Relaxed surfaces of Pt2Si3 (Pnma)

Miller indices refer to the conventional cell with roughly a = 15.9 Å, b = 3.3 Å, c = 6.1 Å. A slab's termination, or an adsorbate's site, needn't be the most stable one. Unless it was free, the lattice is the bulk crystal's, which may come from another functional.

A (410) slab (40 Pt and 60 Si atoms), relaxed in r2SCAN with the first 32 atoms held:
100
Lattice="6.0652 0 0 0 20.7211 0 0 0 25.9149" pbc="T T F"
Si 0.992 5.133 10.837
Si 2.04 15.493 10.837
Pt 4.234 0.101 10.961
Pt 4.864 10.462 10.961
Si 5.523 8.101 11.153
Si 3.575 18.461 11.153
Si 2.491 1.592 12.211
Si 0.542 11.952 12.211
Pt 1.201 9.591 12.403
Pt 1.831 19.951 12.403
Si 4.025 4.559 12.528
Si 5.073 14.92 12.528
Pt 4.805 2.27 12.78
Pt 4.293 12.63 12.78
Si 2.663 7.587 12.895
Si 0.369 17.948 12.895
Si 3.402 10.327 13.02
Si 5.696 20.687 13.02
Pt 1.772 5.283 13.135
Pt 1.261 15.644 13.135
Si 0.992 2.994 13.387
Si 2.04 13.354 13.387
Pt 4.864 8.323 13.512
Pt 4.234 18.684 13.512
Si 5.523 5.962 13.704
Si 3.575 16.322 13.704
Si 0.542 9.813 14.762
Si 2.491 20.174 14.762
Pt 1.201 7.452 14.954
Pt 1.831 17.812 14.954
Si 4.025 2.42 15.078
Si 5.073 12.781 15.078
Pt 1.734 3.336 7.543
Pt 1.299 13.696 7.543
Si 2.529 5.552 7.553
Si 0.503 15.913 7.553
Si 0.339 1.351 7.722
Si 5.583 4.063 7.726
Si 2.694 11.712 7.722
Si 3.515 14.423 7.726
Si 3.998 8.555 7.805
Si 5.1 18.916 7.805
Pt 4.746 6.343 7.855
Pt 4.351 16.704 7.855
Si 0.938 7.201 8.171
Pt 1.852 9.474 8.18
Si 2.095 17.561 8.171
Pt 1.181 19.834 8.18
Pt 4.296 2.128 8.542
Si 5.583 10.217 8.48
Pt 4.802 12.489 8.542
Si 3.514 20.578 8.48
Si 2.514 3.699 9.726
Si 0.518 14.059 9.726
Pt 1.823 1.379 9.873
Pt 1.209 11.739 9.873
Si 4.009 6.684 10.084
Si 5.089 17.045 10.084
Pt 4.805 4.437 10.203
Pt 4.293 14.798 10.203
Si 2.658 9.764 10.382
Si 0.375 20.124 10.382
Si 5.709 2.118 10.479
Si 3.389 12.478 10.479
Pt 1.765 7.448 10.578
Pt 1.267 17.808 10.578
Pt 4.798 0.106 15.337
Pt 4.3 10.466 15.337
Si 2.676 5.435 15.436
Si 0.356 15.796 15.436
Si 3.407 8.15 15.533
Si 5.691 18.511 15.533
Pt 1.772 3.116 15.712
Pt 1.26 13.477 15.712
Si 0.976 0.869 15.831
Si 2.057 11.229 15.831
Pt 4.856 6.175 16.042
Pt 4.242 16.535 16.042
Si 5.547 3.854 16.189
Si 3.551 14.215 16.189
Pt 1.264 5.425 17.373
Si 0.482 7.696 17.435
Pt 1.769 15.786 17.373
Si 2.551 18.057 17.435
Si 3.97 0.353 17.744
Pt 4.214 8.44 17.735
Si 5.127 10.713 17.744
Pt 4.884 18.801 17.735
Pt 1.714 1.21 18.06
Si 2.067 9.358 18.11
Pt 1.319 11.57 18.06
Si 0.965 19.719 18.11
Si 2.55 3.491 18.189
Si 3.372 6.202 18.193
Si 0.482 13.851 18.189
Si 5.726 16.563 18.193
Si 5.562 2.001 18.362
Pt 4.767 4.218 18.372
Si 3.536 12.362 18.362
Pt 4.331 14.578 18.372

A (401) slab (32 Pt and 48 Si atoms), relaxed in r2SCAN:
80
Lattice="3.3287 0 0 0 28.9941 0 0 0 26.9599" pbc="T T F"
Si 0.832 4.331 7.231
Si 2.497 17.815 7.5
Pt 0.832 16.117 7.733
Si 2.497 24.7 7.65
Si 0.832 28.739 7.796
Si 2.497 9.876 7.893
Pt 0.832 2.05 8.129
Pt 2.497 12.224 8.244
Si 0.832 20.925 8.423
Pt 2.497 27.079 8.399
Pt 0.832 8.395 8.629
Si 2.497 14.57 8.66
Pt 0.832 23.339 8.88
Pt 2.497 4.277 9.037
Pt 2.497 19.388 9.339
Si 2.497 6.657 9.369
Si 0.832 25.693 9.458
Si 0.832 17.474 9.661
Si 2.497 1.801 9.768
Si 0.832 12.079 9.88
Si 2.497 28.525 10.4
Si 0.832 9.781 10.58
Si 2.497 23.066 10.685
Si 0.832 4.875 10.862
Pt 0.832 21.203 10.925
Si 2.497 14.933 10.986
Pt 0.832 7.223 11.257
Pt 2.497 17.331 11.444
Si 0.832 25.915 11.74
Pt 2.497 3.242 11.771
Pt 0.832 13.408 11.931
Si 2.497 19.721 11.969
Pt 0.832 28.318 12.183
Pt 2.497 9.426 12.333
Si 0.832 1.724 12.648
Pt 2.497 24.407 12.686
Si 2.497 11.789 12.79
Si 2.497 6.885 13.02
Si 0.832 22.504 12.964
Si 0.832 17.121 13.21
Si 2.497 4.634 13.75
Si 0.832 14.87 13.94
Si 2.497 28.246 13.996
Si 0.832 9.967 14.17
Si 2.497 20.031 14.312
Pt 0.832 26.343 14.273
Pt 0.832 12.33 14.627
Pt 2.497 22.432 14.777
Si 0.832 2.035 14.991
Pt 2.497 8.348 15.028
Pt 0.832 18.513 15.188
Si 2.497 24.835 15.22
Pt 0.832 4.425 15.516
Pt 2.497 14.533 15.703
Pt 2.497 0.552 16.035
Si 0.832 6.823 15.974
Si 2.497 16.881 16.098
Si 0.832 27.684 16.275
Si 2.497 11.975 16.38
Si 0.832 22.225 16.56
Si 2.497 9.677 17.08
Si 0.832 19.955 17.192
Si 2.497 4.282 17.299
Si 2.497 25.057 17.502
Pt 0.832 2.367 17.621
Si 0.832 15.099 17.591
Pt 0.832 17.479 17.923
Pt 2.497 27.411 18.08
Si 0.832 7.186 18.3
Pt 2.497 13.361 18.331
Si 2.497 0.83 18.537
Pt 0.832 23.671 18.561
Pt 0.832 9.532 18.716
Pt 2.497 19.706 18.831
Si 0.832 11.88 19.067
Pt 2.497 5.639 19.226
Si 2.497 22.01 19.164
Si 0.832 26.05 19.31
Si 0.832 3.941 19.46
Si 2.497 17.424 19.729

A (411) slab (40 Pt and 60 Si atoms), relaxed in r2SCAN with the first 36 atoms held:
100
Lattice="6.9186 0 0 -0.5124 19.706 0 0 0 25.9984" pbc="T T F"
Pt 3.319 0.361 10.847
Si 4.698 2.396 10.926
Si 2.84 7.595 11.126
Pt 0.705 16.221 11.3
Si 3.384 4.297 11.429
Pt 4.868 6.222 11.499
Si 6.451 8.13 11.623
Si -0.075 4.819 11.812
Si 0.587 13.851 11.835
Si 0.98 10.54 12.024
Pt 2.562 12.448 12.149
Si 4.047 14.373 12.218
Pt 6.726 2.449 12.347
Si 4.591 11.075 12.521
Si 2.733 16.275 12.722
Pt 4.112 18.309 12.8
Si 6.707 0.033 12.914
Pt 1.461 8.277 13.045
Pt 4.368 8.665 12.954
Si 6.041 16.909 13.085
Pt 1.205 18.338 13.198
Si 3.096 0.667 13.277
Si 1.238 5.866 13.477
Pt 6.022 14.492 13.652
Si 1.783 2.569 13.78
Pt 3.267 4.494 13.85
Si 4.849 6.402 13.974
Si 5.242 3.09 14.163
Si 5.905 12.123 14.186
Si 6.297 8.811 14.376
Pt 0.961 10.719 14.5
Si 2.445 12.644 14.57
Pt 5.125 0.721 14.698
Si 2.989 9.347 14.872
Si 1.132 14.546 15.073
Pt 2.511 16.581 15.152
Si 5.443 13.527 7.422
Pt 5.886 15.851 7.667
Si 0.147 17.841 7.784
Si 6.514 0.272 7.977
Pt 2.878 5.908 8.017
Si 0.826 14.522 8.036
Si 2.625 8.344 8.096
Pt 0.942 2.174 8.196
Si 3.065 3.5 8.197
Si 2.885 0.746 8.329
Pt 0.512 12.217 8.385
Pt 4.929 2.072 8.508
Si 4.636 9.412 8.512
Pt 4.6 11.72 8.578
Si 6.225 4.03 8.761
Pt 2.201 18.089 8.93
Si 5.015 6.061 8.975
Si 1.069 9.908 9.002
Pt 6.379 7.987 9.278
Si 2.328 15.727 9.426
Si 2.555 12.29 9.555
Si 1.347 6.581 9.675
Pt 4.196 14.257 9.823
Pt 1.422 4.226 9.99
Si 5.598 16.164 9.976
Si 6.097 12.776 10.293
Si 4.263 18.06 10.319
Pt 6.231 0.311 10.478
Si 1.39 1.763 10.543
Pt 3.014 10.008 10.562
Pt 5.966 10.397 10.688
Si 0.733 18.63 10.725
Pt -0.137 6.545 15.311
Si 4.584 18.018 15.273
Pt 2.815 6.933 15.436
Si 4.44 15.178 15.456
Pt -0.401 16.63 15.52
Si 6.651 4.165 15.706
Si 1.054 18.587 15.679
Si 0.232 0.777 16.022
Pt 4.407 12.716 16.008
Pt 1.634 2.685 16.175
Si 4.483 10.36 16.323
Si 3.275 4.651 16.444
Si 3.501 1.215 16.573
Pt 6.369 8.955 16.72
Si 4.76 7.034 16.996
Si 0.815 10.88 17.023
Pt 3.116 18.558 17.068
Si 6.523 12.911 17.237
Pt 1.23 5.221 17.42
Si 1.194 7.53 17.486
Pt 0.9 14.869 17.49
Pt 5.317 4.724 17.613
Si 2.944 16.195 17.669
Si 2.764 13.442 17.801
Pt 4.887 14.767 17.803
Si 3.204 8.598 17.902
Si 5.003 2.42 17.962
Pt 2.951 11.034 17.981
Si 6.234 16.669 18.022
Si 5.17 18.806 18.215
Pt 6.862 1.091 18.331
Si 0.386 3.414 18.577

A (301) slab (24 Pt and 36 Si atoms), relaxed in r2SCAN:
60
Lattice="3.3287 0 0 0 24.1486 0 0 0 27.3598" pbc="T T F"
Si 2.497 18.427 7.822
Si 0.832 14.549 8.022
Si 0.832 2.871 8.635
Si 0.832 11.252 8.621
Si 0.832 22.411 8.553
Pt 0.832 16.903 8.824
Pt 2.497 12.97 8.866
Pt 2.497 20.676 8.895
Pt 0.832 0.494 9.224
Si 0.832 19.15 9.743
Si 2.497 8.24 10.026
Pt 2.497 2.565 10.416
Pt 2.497 10.551 10.419
Pt 0.832 6.7 10.564
Pt 0.832 14.568 10.595
Si 2.497 16.398 10.598
Si 2.497 0.027 10.819
Si 2.497 4.876 11.055
Si 2.497 21.834 11.079
Si 2.497 12.891 11.333
Si 0.832 19.068 12.034
Si 0.832 10.149 12.172
Si 0.832 2.903 12.301
Si 0.832 7.821 12.687
Si 0.832 15.524 12.776
Pt 2.497 17.45 12.762
Pt 0.832 21.38 12.825
Pt 2.497 1.169 13.013
Pt 0.832 5.18 13.001
Si 2.497 12.865 13.707
Si 0.832 23.695 13.653
Pt 0.832 11.242 14.347
Pt 2.497 7.231 14.359
Pt 2.497 15.18 14.535
Pt 0.832 19.11 14.598
Si 2.497 21.036 14.584
Si 2.497 4.59 14.673
Si 2.497 9.508 15.059
Si 2.497 2.262 15.188
Si 2.497 17.492 15.325
Si 0.832 23.669 16.027
Si 0.832 7.535 16.305
Si 0.832 14.726 16.281
Si 0.832 12.384 16.54
Pt 2.497 5.712 16.796
Si 0.832 20.162 16.762
Pt 2.497 21.992 16.765
Pt 0.832 1.86 16.941
Pt 0.832 9.846 16.944
Si 0.832 4.171 17.334
Si 2.497 17.41 17.617
Pt 2.497 11.918 18.136
Pt 0.832 15.883 18.465
Pt 2.497 19.657 18.536
Pt 0.832 23.59 18.494
Si 2.497 1.159 18.739
Si 2.497 9.54 18.725
Si 2.497 14.149 18.807
Si 2.497 22.011 19.338
Si 0.832 18.133 19.538

A (411) slab (40 Pt and 60 Si atoms), relaxed in r2SCAN with the first 35 atoms held:
100
Lattice="6.9186 0 0 -0.5124 19.706 0 0 0 25.7862" pbc="T T F"
Si 0.724 18.637 10.734
Pt 3.319 0.361 10.847
Si 4.698 2.396 10.926
Si 2.84 7.595 11.126
Pt 0.705 16.221 11.3
Si 3.384 4.297 11.429
Pt 4.868 6.222 11.499
Si 6.451 8.13 11.623
Si -0.075 4.819 11.812
Si 0.587 13.851 11.835
Si 0.98 10.54 12.024
Pt 2.562 12.448 12.149
Si 4.047 14.373 12.218
Pt 6.726 2.449 12.347
Si 4.591 11.075 12.521
Si 2.733 16.275 12.722
Pt 4.112 18.309 12.8
Si 6.707 0.033 12.914
Pt 1.461 8.277 13.045
Pt 4.368 8.665 12.954
Si 6.041 16.909 13.085
Pt 1.205 18.338 13.198
Si 3.096 0.667 13.277
Si 1.238 5.866 13.477
Pt 6.022 14.492 13.652
Si 1.783 2.569 13.78
Pt 3.267 4.494 13.85
Si 4.849 6.402 13.974
Si 5.242 3.09 14.163
Si 5.905 12.123 14.186
Si 6.297 8.811 14.376
Pt 0.961 10.719 14.5
Si 2.445 12.644 14.57
Pt 5.125 0.721 14.698
Si 2.989 9.347 14.872
Si 5.455 13.646 7.499
Pt 5.879 15.992 7.554
Si 4.4 17.848 7.617
Si 0.311 17.909 7.689
Si 6.312 0.146 7.963
Pt 2.859 5.905 8.031
Si 0.812 14.565 8.069
Pt 0.854 2.097 8.22
Si 2.984 3.471 8.191
Si 2.645 8.347 8.172
Si 2.863 0.777 8.318
Pt 0.525 12.247 8.402
Pt 4.883 2.112 8.526
Si 4.663 9.444 8.477
Pt 4.615 11.755 8.566
Si 6.209 4.03 8.779
Pt 2.352 18.071 8.843
Si 5.006 6.07 8.977
Si 1.06 9.923 8.981
Pt 6.381 7.992 9.273
Si 2.309 15.726 9.478
Si 2.561 12.287 9.562
Si 1.332 6.568 9.693
Pt 4.187 14.26 9.828
Si 5.624 16.139 9.926
Pt 1.403 4.206 9.993
Si 6.104 12.785 10.295
Si 4.359 18.081 10.347
Pt 6.25 0.36 10.514
Si 1.398 1.763 10.544
Pt 3.018 10.006 10.561
Pt 5.971 10.402 10.678
Si 1.15 14.546 15.071
Pt 2.543 16.545 15.129
Pt -0.115 6.568 15.292
Si 4.612 18.012 15.261
Pt 2.764 6.906 15.441
Si 4.479 15.199 15.468
Pt -0.358 16.641 15.503
Si 6.659 4.169 15.717
Si 1.088 18.596 15.675
Si 0.237 0.769 16.01
Pt 4.435 12.726 15.958
Pt 1.637 2.676 16.186
Si 3.285 4.59 16.435
Si 3.515 1.213 16.578
Si 4.264 10.375 16.554
Si 4.766 6.958 16.776
Pt 6.196 8.942 16.774
Si 0.72 10.844 16.943
Pt 3.147 18.55 17.049
Si 1.245 7.609 17.233
Si 6.505 12.903 17.222
Pt 1.261 5.263 17.404
Pt 0.93 14.838 17.488
Pt 5.324 4.718 17.608
Si 2.792 13.382 17.694
Si 2.958 16.196 17.667
Pt 4.885 14.744 17.822
Si 5.025 2.421 17.976
Si 6.241 16.645 17.984
Pt 2.671 11.088 18.154
Si 5.205 18.806 18.207
Pt 6.887 1.106 18.321
Si 0.419 3.448 18.58

A (511) slab (40 Pt and 60 Si atoms), relaxed in r2SCAN with the first 40 atoms held:
100
Lattice="6.9186 0 0 1.0891 21.563 0 0 0 25.839" pbc="T T F"
Pt 6.214 8.738 10.846
Pt 4.112 4.865 10.877
Si 6.041 3.442 11.007
Si 6.194 6.274 11.146
Pt 6.022 0.978 11.307
Pt 1.205 4.851 11.275
Si 7.386 16.815 11.407
Si 2.584 6.865 11.576
Si 6.994 20.128 11.58
Pt 2.05 18.698 11.739
Si 4.079 17.293 11.96
Si 3.534 20.604 12.018
Pt 3.856 14.85 12.127
Pt 0.949 14.454 12.175
Si 1.27 8.7 12.283
Si 0.726 12.011 12.342
Pt 2.755 10.606 12.562
Si 1.132 0.877 12.726
Si 4.73 9.177 12.721
Si 4.337 12.489 12.894
Pt 2.511 2.891 13.026
Pt 4.612 6.763 12.994
Si 4.44 1.467 13.156
Si 4.593 4.3 13.294
Pt 6.522 2.876 13.424
Pt 5.509 20.567 13.456
Si 5.785 14.841 13.556
Si 0.982 4.89 13.724
Si 5.392 18.153 13.729
Pt 7.367 16.724 13.887
Si 2.477 15.319 14.108
Si 1.933 18.63 14.167
Pt 6.266 12.48 14.323
Pt 2.254 12.875 14.275
Si 6.587 6.725 14.432
Si 6.043 10.036 14.49
Pt 1.153 8.631 14.711
Si 3.128 7.202 14.87
Si 7.538 20.465 14.874
Si 2.735 10.515 15.043
Si 4.885 20.189 7.139
Pt 4.252 0.921 7.659
Si 7.21 21.147 7.839
Si 5.432 2.893 7.981
Si 4.119 15.9 8.002
Pt 6.906 18.824 7.982
Pt 4.054 18.269 8.139
Si 4.377 5.018 8.393
Pt 6.099 14.56 8.424
Si 7.445 16.505 8.581
Si 0.824 12.93 8.701
Si 0.76 5.466 8.811
Pt 5.72 6.886 8.843
Si 0.913 8.172 8.882
Pt 0.854 10.604 8.963
Pt 2.801 6.759 9.121
Pt 0.564 3.055 9.164
Si 2.029 18.865 9.166
Si 0.704 0.65 9.37
Si 4.087 8.674 9.615
Pt 3.686 20.738 9.618
Pt 2.539 16.462 9.887
Si 5.579 19.2 9.93
Si 3.995 1.06 9.989
Si 2.938 10.714 10.063
Si 2.38 14.036 10.134
Pt 5.413 16.78 10.1
Si 2.659 2.918 10.51
Pt 4.374 12.593 10.511
Si 6.266 11.152 10.668
Si 5.956 14.401 10.749
Pt 0.899 0.854 15.151
Pt 2.962 4.776 15.172
Si 2.951 2.254 15.306
Si 3.936 21.035 15.308
Pt 4.909 0.946 15.594
Pt 3.906 18.56 15.628
Si 3.955 16.181 15.672
Si 6.406 2.908 15.89
Pt 5.848 14.756 15.907
Si 4.191 12.82 15.96
Pt 0.739 10.952 16.221
Pt 4.703 10.443 16.348
Si 7.242 16.625 16.413
Si 0.704 13.25 16.478
Si 4.985 4.678 16.571
Si 4.43 8.074 16.646
Pt 6.372 6.61 16.826
Si 6.057 18.65 16.79
Si 1.221 5.074 16.893
Si 6.716 8.958 16.962
Si 2.681 14.297 17.091
Pt 1.608 2.75 17.158
Pt 7.367 20.554 17.311
Pt 2.454 16.683 17.41
Si 2.316 19.103 17.523
Si 1.383 0.343 17.636
Pt 4.418 20.468 17.605
Si 3.992 2.784 17.686
Si 4.799 0.627 18.245

A (310) slab (32 Pt and 48 Si atoms), relaxed in r2SCAN with the first 30 atoms held:
80
Lattice="6.0652 0 0 0 18.7564 0 0 0 25.2423" pbc="T T F"
Pt 4.805 4.132 10.537
Pt 1.831 1.07 10.577
Si 0.992 4.932 11.04
Si 5.523 7.915 10.95
Si 5.696 1.882 11.088
Si 0.369 17.908 11.337
Si 5.073 14.858 11.385
Si 0.542 11.875 11.474
Pt 4.234 18.721 11.848
Pt 4.293 12.624 11.946
Pt 1.261 15.658 11.888
Pt 1.201 9.562 11.986
Si 2.04 13.424 12.449
Si 3.575 16.407 12.359
Si 3.402 10.374 12.497
Si 2.663 7.644 12.745
Si 4.025 4.594 12.793
Si 2.491 1.611 12.883
Pt 1.772 5.394 13.297
Pt 4.864 8.456 13.257
Pt 4.805 2.36 13.355
Pt 1.831 18.054 13.394
Si 5.523 6.143 13.768
Si 5.696 0.11 13.906
Si 0.992 3.16 13.858
Si 5.073 13.086 14.202
Si 0.369 16.136 14.154
Si 0.542 10.103 14.292
Pt 1.261 13.886 14.705
Pt 4.234 16.948 14.665
Si 2.864 10.877 7.237
Si 3.982 7.876 7.551
Si 2.523 4.901 7.724
Pt 1.83 8.825 7.846
Pt 4.873 11.829 7.845
Pt 4.736 5.709 7.922
Pt 1.735 2.719 8.012
Si 5.577 3.452 8.081
Si 0.92 6.589 8.117
Si 5.573 9.576 8.059
Si 0.305 0.819 8.432
Si 0.424 13.532 8.792
Si 5.081 16.542 8.886
Pt 1.165 17.441 9.148
Pt 4.277 1.686 9.159
Pt 1.228 11.315 9.154
Pt 4.291 14.394 9.209
Si 3.489 18.205 9.4
Si 2.01 15.187 9.486
Si 3.363 12.192 9.629
Si 2.67 9.437 9.979
Si 2.505 3.355 10.141
Si 4.011 6.349 10.094
Pt 4.864 10.201 10.426
Pt 1.762 7.177 10.468
Pt 1.201 7.817 14.816
Pt 4.303 10.841 14.774
Si 2.054 11.669 15.148
Si 3.56 14.663 15.102
Si 3.395 8.581 15.263
Si 2.702 5.826 15.614
Si 4.055 2.831 15.756
Si 2.576 18.569 15.842
Pt 1.774 3.624 16.033
Pt 4.9 0.577 16.094
Pt 4.837 6.703 16.088
Pt 1.789 16.332 16.084
Si 0.984 1.477 16.356
Si 5.641 4.486 16.45
Si 5.76 17.199 16.81
Si 5.145 11.43 17.125
Si 0.492 8.442 17.183
Si 0.488 14.566 17.161
Pt 4.33 15.299 17.23
Pt 1.329 12.309 17.32
Pt 1.193 6.189 17.397
Pt 4.235 9.193 17.396
Si 3.542 13.117 17.518
Si 2.083 10.142 17.691
Si 3.201 7.141 18.005

A (210) slab (32 Pt and 48 Si atoms), relaxed in r2SCAN with the first 36 atoms held:
80
Lattice="6.0652 0 0 0 17.2163 0 0 0 25.8069" pbc="T T F"
Pt 4.234 3.662 10.551
Pt 4.864 12.27 10.551
Si 4.025 8.384 10.726
Si 5.073 16.992 10.726
Pt 1.261 0.647 11.092
Pt 1.772 9.255 11.092
Si 2.491 5.455 11.303
Si 0.542 14.064 11.303
Si 3.575 1.463 11.434
Si 5.523 10.072 11.434
Pt 4.805 6.272 11.645
Pt 4.293 14.88 11.645
Si 0.992 7.143 12.011
Si 2.04 15.751 12.011
Pt 1.831 3.257 12.186
Pt 1.201 11.865 12.186
Si 5.696 4.142 12.557
Si 3.402 12.751 12.557
Si 0.369 1.489 13.25
Si 2.663 10.097 13.25
Pt 4.234 2.375 13.621
Pt 4.864 10.983 13.621
Si 4.025 7.097 13.796
Si 5.073 15.705 13.796
Pt 1.772 7.968 14.161
Pt 1.261 16.576 14.161
Si 2.491 4.168 14.373
Si 0.542 12.776 14.373
Si 3.575 0.176 14.504
Si 5.523 8.784 14.504
Pt 4.805 4.984 14.715
Pt 4.293 13.593 14.715
Si 0.992 5.856 15.081
Si 2.04 14.464 15.081
Pt 1.831 1.97 15.256
Pt 1.201 10.578 15.256
Si 0.155 3.937 7.24
Si 2.878 12.545 7.24
Pt 4.212 4.941 7.715
Pt 4.886 13.549 7.715
Si 5.132 1.058 7.957
Si 3.966 9.666 7.957
Pt 1.213 1.993 8.102
Pt 1.82 10.601 8.102
Si 3.531 2.757 8.27
Si 5.566 11.365 8.27
Si 2.576 6.718 8.365
Si 0.457 15.326 8.365
Pt 4.783 7.622 8.637
Pt 4.315 16.23 8.637
Si 0.992 8.44 8.812
Si 2.04 17.049 8.812
Pt 1.796 4.586 9.086
Pt 1.237 13.194 9.086
Si 5.721 5.515 9.446
Si 3.377 14.123 9.446
Si 0.377 2.811 10.196
Si 2.655 11.419 10.196
Si 5.688 2.821 15.611
Si 3.41 11.429 15.611
Si 0.344 0.117 16.36
Si 2.689 8.725 16.36
Pt 4.269 1.045 16.721
Pt 4.829 9.653 16.721
Si 4.025 5.799 16.995
Si 5.073 14.407 16.995
Pt 1.75 6.618 17.169
Pt 1.282 15.226 17.169
Si 5.609 7.522 17.442
Si 3.489 16.13 17.442
Si 2.534 2.874 17.536
Si 0.499 11.483 17.536
Pt 4.852 3.639 17.705
Pt 4.245 12.247 17.705
Si 0.933 4.573 17.85
Si 2.099 13.181 17.85
Pt 1.854 0.691 18.092
Pt 1.179 9.299 18.092
Si 5.911 1.695 18.567
Si 3.187 10.303 18.567

A (201) slab (24 Pt and 36 Si atoms), relaxed in r2SCAN:
60
Lattice="3.3287 0 0 0 19.9806 0 0 0 30.0215" pbc="T T F"
Si 0.832 18.162 7.937
Si 0.832 5.15 8.649
Si 0.832 8.479 8.748
Pt 2.497 16.583 8.777
Pt 2.497 6.755 9.28
Si 2.497 12.325 9.288
Si 2.497 1.921 9.422
Pt 0.832 0.215 9.512
Pt 0.832 10.659 9.985
Si 2.497 18.503 10.077
Pt 2.497 4.074 10.316
Si 0.832 16.171 10.572
Pt 2.497 14.341 10.786
Pt 0.832 7.991 11.269
Si 0.832 12.706 11.319
Si 2.497 9.792 11.62
Si 2.497 6.197 11.674
Pt 0.832 18.305 11.828
Si 0.832 0.961 11.928
Si 0.832 3.352 11.936
Si 2.497 15.034 13.155
Si 2.497 17.373 13.387
Pt 2.497 0.033 13.49
Si 0.832 12.146 13.55
Si 0.832 8.525 13.585
Pt 2.497 10.414 13.944
Si 2.497 5.712 14.002
Pt 0.832 3.959 14.314
Si 2.497 2.145 14.624
Pt 0.832 14.264 14.768
Pt 2.497 7.829 15.253
Si 0.832 19.948 15.397
Pt 2.497 18.134 15.707
Si 0.832 16.381 16.019
Pt 0.832 11.68 16.077
Si 2.497 13.568 16.436
Pt 0.832 2.079 16.532
Si 2.497 9.947 16.472
Si 0.832 4.72 16.635
Si 0.832 7.059 16.867
Si 2.497 1.151 18.094
Si 2.497 18.741 18.085
Pt 2.497 3.788 18.193
Si 0.832 15.896 18.347
Si 0.832 12.301 18.402
Si 2.497 9.387 18.702
Pt 2.497 14.102 18.753
Pt 0.832 7.752 19.236
Si 2.497 5.922 19.45
Pt 0.832 18.019 19.706
Si 0.832 3.59 19.944
Pt 2.497 11.434 20.037
Pt 2.497 1.898 20.509
Si 0.832 0.191 20.599
Si 0.832 9.769 20.733
Pt 0.832 15.338 20.741
Pt 0.832 5.51 21.245
Si 2.497 13.615 21.274
Si 2.497 16.944 21.373
Si 2.497 3.931 22.085

A (011) slab (32 Pt and 48 Si atoms), relaxed in r2SCAN with the first 28 atoms held:
80
Lattice="6.9186 0 0 0 15.877 0 0 0 25.3882" pbc="T T F"
Pt 4.368 0.129 11.084
Pt 0.961 2.701 11.112
Pt 4.42 5.238 11.112
Pt 0.909 7.809 11.084
Pt 4.92 8.068 11.387
Pt 1.409 10.639 11.358
Pt 4.868 13.176 11.358
Pt 1.461 15.748 11.387
Si 6.297 1.09 12.142
Si 2.838 6.849 12.142
Si 2.989 1.815 12.225
Si 6.449 6.123 12.225
Si 3.384 11.584 12.442
Si 6.843 12.231 12.442
Si 4.303 3.646 12.946
Si 0.844 4.293 12.946
Si 1.39 9.028 13.246
Si 4.698 9.754 13.163
Si 1.238 14.062 13.163
Si 4.849 14.787 13.246
Pt 2.767 0.129 14.002
Pt 6.278 2.701 14.03
Pt 2.819 5.238 14.03
Pt 6.226 7.809 14.002
Pt 3.319 8.068 14.305
Pt 6.726 10.639 14.276
Pt 3.267 13.176 14.276
Pt 6.778 15.748 14.305
Si 4.632 9.212 7.46
Si 1.173 14.603 7.46
Si 0.76 10.635 7.815
Si 4.22 13.18 7.815
Si 0.232 3.211 8.101
Si 3.691 4.727 8.101
Pt 2.606 8.08 8.267
Pt 6.688 8.416 8.315
Pt 3.192 10.94 8.252
Pt 6.651 12.875 8.252
Pt 3.229 15.399 8.315
Pt 6.065 15.736 8.267
Pt 2.513 2.659 8.424
Pt 5.972 5.28 8.424
Si 1.212 0.753 9.063
Si 4.649 1.652 9.068
Si 1.189 6.287 9.068
Si 4.671 7.186 9.063
Si 5.102 11.574 9.586
Si 1.643 12.242 9.586
Si 5.781 3.504 10.141
Si 2.321 4.435 10.141
Si 2.988 9.091 10.338
Si 6.313 9.723 10.287
Si 2.854 14.093 10.287
Si 6.447 14.724 10.338
Si 4.699 1.153 15.05
Si 1.24 6.786 15.05
Si 1.374 1.784 15.101
Si 4.833 6.154 15.101
Si 1.907 11.442 15.247
Si 5.366 12.373 15.247
Si 2.585 3.635 15.802
Si 6.044 4.303 15.802
Si 6.476 8.691 16.325
Si 3.039 9.59 16.321
Si 6.498 14.225 16.321
Si 3.016 15.124 16.325
Pt 5.174 10.597 16.965
Pt 1.715 13.218 16.965
Pt 5.081 0.141 17.121
Pt 0.999 0.478 17.073
Pt 4.496 3.002 17.137
Pt 1.036 4.937 17.137
Pt 4.459 7.461 17.073
Pt 1.622 7.797 17.121
Si 0.537 11.15 17.287
Si 3.996 12.666 17.287
Si 0.008 2.697 17.574
Si 3.467 5.242 17.574
Si 3.055 1.274 17.928
Si 6.514 6.665 17.928
